Relaxed structures from a DFT study of the aqueous cleavage of the Si-Br bond of SiH2(SiH3)-Br (a cluster model of silicon after a halogen's etch) by HF2⁻; 3 further explicit waters

They can include metastable forms and fragments. Learned potentials proposed many of the starting structures.

The reactants' complex (1 Br, 2 F, 12 H, 3 O and 2 Si atoms, charge -1, singlet), relaxed in B3LYP-D4 in a continuum of water:
20
pbc="F F F"
Si -1.442 -1.232 0.817
Si -2.517 0.813 1.201
Br -3.256 1.564 -0.825
F 2.554 -0.967 1.085
F 1.086 0.613 1.842
O 0.642 0.597 -2.448
O 0.725 2.343 -0.246
O 2.431 -1.269 -1.535
H -2.483 -2.177 0.329
H -0.863 -1.768 2.073
H -0.402 -1.088 -0.225
H -3.736 0.656 2.031
H -1.676 1.893 1.759
H 1.799 -0.164 1.481
H -0.234 0.184 -2.444
H 1.257 -0.116 -2.139
H 0.676 1.748 -1.027
H 0.831 1.735 0.517
H 2.476 -1.188 -0.547
H 2.132 -2.176 -1.699

The products' complex (1 Br, 2 F, 12 H, 3 O and 2 Si atoms, charge -1, singlet), relaxed in B3LYP-D4 in a continuum of water:
20
pbc="F F F"
Si -2.074 1.177 2.155
Si -1.945 0.392 -0.052
Br 0.587 2.35 0.189
F -3.255 -0.616 -0.234
F 0.503 -3.502 -1.305
O 2.027 -1.628 -1.107
O 1.212 0.561 -2.54
O 1.855 -0.471 1.362
H -3.255 0.55 2.82
H -0.872 0.805 2.94
H -2.266 2.648 2.203
H -2.16 1.402 -1.109
H -0.801 -0.495 -0.342
H 0.365 0.388 -2.981
H 1.129 -2.706 -1.218
H 2.003 -1.257 -0.187
H 0.984 1.156 -1.789
H 1.735 -0.876 -1.683
H 1.512 0.416 1.103
H 2.714 -0.294 1.774

An intermediate (1 Br, 2 F, 12 H, 3 O and 2 Si atoms, charge -1, singlet), relaxed in B3LYP-D4 in a continuum of water:
20
pbc="F F F"
Si -0.614 1.884 0.602
Si -1.926 0.09 -0.134
Br -1.72 1.691 -2.63
F 1.801 -2.15 1.005
F -2.061 -0.859 1.272
O 2.412 -0.372 -1.024
O 0.79 -0.445 -3.308
O 0.172 -1.529 2.695
H -1.352 3.167 0.492
H -0.264 1.694 2.042
H 0.662 1.981 -0.15
H -1.307 -0.895 -1.039
H -3.355 0.355 -0.39
H -0.678 -1.304 2.257
H 2.16 -0.976 -0.295
H 2.321 0.517 -0.648
H 1.334 -0.434 -2.489
H 0.056 0.179 -3.123
H 1.125 -1.875 1.708
H 0.443 -0.719 3.157
